Relaxed surfaces of Hg3SeS2 (C2)

Miller indices refer to the conventional cell with roughly a = 7.4 Å, b = 4.3 Å, c = 9.8 Å, beta = 90.1°. A slab's termination, or an adsorbate's site, needn't be the most stable one. Unless it was free, the lattice is the bulk crystal's, which may come from another functional.

A (110) slab (12 Hg, 8 S and 4 Se atoms), relaxed in r2SCAN with the first 10 atoms held:
24
Lattice="4.3262 0 0 -0.0494 9.7239 0 0 0 28.9808" pbc="T T F"
Hg 1.575 1.663 11.664
S 0.107 3.256 12.664
Hg 3.266 8.042 12.658
Hg 1.591 4.848 13.601
S 3.14 6.44 14.422
Se 1.014 9.707 14.558
Hg 3.742 1.652 15.409
S 2.275 3.245 16.408
Hg 1.107 8.031 16.402
Hg 3.758 4.837 17.345
Se 0.998 9.651 6.954
Hg 3.742 1.51 7.948
S 2.337 3.185 8.88
Hg 0.991 8.086 8.859
Hg 3.827 4.774 9.776
S 0.985 6.439 10.565
Se 3.163 9.708 10.819
S 0.983 6.435 18.154
Se 3.16 9.719 18.416
Hg 1.614 1.71 19.258
S 0.118 3.301 20.162
Hg 3.122 7.99 20.179
Hg 1.551 4.953 21.045
S 3.119 6.457 21.953

A (100) slab (12 Hg, 8 S and 4 Se atoms), relaxed in r2SCAN:
24
Lattice="4.322 0 0 0 9.724 0 0 0 28.9033" pbc="T T F"
S 3.224 6.363 7.086
Hg 1.611 7.888 7.911
Se 0.095 9.669 8.731
Hg 3.191 4.868 8.886
Hg 1.646 1.585 9.754
S 3.177 3.222 10.569
S 1.032 6.438 10.836
Hg 3.777 8.082 11.551
Se 2.211 0.009 12.568
Hg 1.09 4.858 12.599
Hg 3.763 1.674 13.581
S 1.029 3.275 14.357
S 3.19 6.471 14.546
Hg 1.602 8.071 15.323
Se 0.05 0.013 16.335
Hg 3.251 4.888 16.305
Hg 1.616 1.664 17.353
S 3.193 3.308 18.067
S 1.016 6.524 18.335
Hg 3.807 8.161 19.15
Hg 1.03 4.878 20.018
Se 2.256 0.077 20.172
Hg 3.772 1.858 20.993
S 1.063 3.383 21.817

A (11-2) slab (15 Hg, 10 S and 5 Se atoms), relaxed in r2SCAN with the first 6 atoms held:
30
Lattice="4.3262 0 0 -0.041 12.2557 0 0 0 27.1048" pbc="T T F"
S 3.19 0.775 13.011
Hg 1.599 11.269 13.334
Hg 1.157 3.244 13.607
S 0.116 9.436 13.565
Hg 1.584 7.564 13.747
Se 3.231 5.723 14.093
S 2.941 8.529 6.548
Hg 1.61 6.68 7.172
S 0.142 4.9 7.64
Hg 1.541 2.992 7.918
Se 3.193 1.153 8.129
Hg 1.881 9.876 8.139
S 0.895 10.854 10.047
Hg 3.234 1 10.616
Hg 3.852 8.994 10.613
S 2.298 7.2 10.67
Hg 3.737 5.299 10.775
Se 1.068 3.473 11.127
S 1.032 3.017 15.975
Hg 3.809 1.257 16.314
S 2.3 11.663 16.486
Hg 3.226 5.439 16.583
Hg 3.839 9.851 16.554
Se 0.953 7.898 17.111
S 3.152 5.255 18.947
Hg 1.961 8.926 19.125
Hg 1.581 3.517 19.172
S 0.164 1.655 19.488
Hg 1.623 12.176 20.051
Se 3.068 10.313 20.824

A (101) slab (15 Hg, 10 S and 5 Se atoms), relaxed in r2SCAN:
30
Lattice="4.322 0 0 0 12.3124 0 0 0 27.1776" pbc="T T F"
S 2.898 1.421 6.494
Hg 1.522 11.903 7.112
Se 4.292 10.041 7.6
Hg 1.478 8.102 7.936
Hg 1.854 2.756 8.102
S 3.094 6.389 8.158
S 0.87 3.777 9.98
Hg 3.156 6.197 10.507
Hg 3.824 1.918 10.615
Se 2.205 0.021 10.704
Hg 3.751 10.388 10.854
S 1.041 8.676 11.232
S 3.215 5.968 12.868
Hg 1.61 4.257 13.294
Se 0.069 2.299 13.589
Hg 1.076 8.455 13.589
Hg 1.61 0.341 13.884
S 3.215 10.943 14.31
S 1.041 8.234 15.946
Hg 3.751 6.522 16.324
Se 2.205 4.577 16.473
Hg 3.824 2.68 16.563
Hg 3.156 10.713 16.671
S 0.87 0.821 17.198
S 3.094 10.522 19.02
Hg 1.854 1.842 19.076
Hg 1.478 8.809 19.241
Se 4.292 6.87 19.578
Hg 1.522 5.008 20.065
S 2.898 3.177 20.684
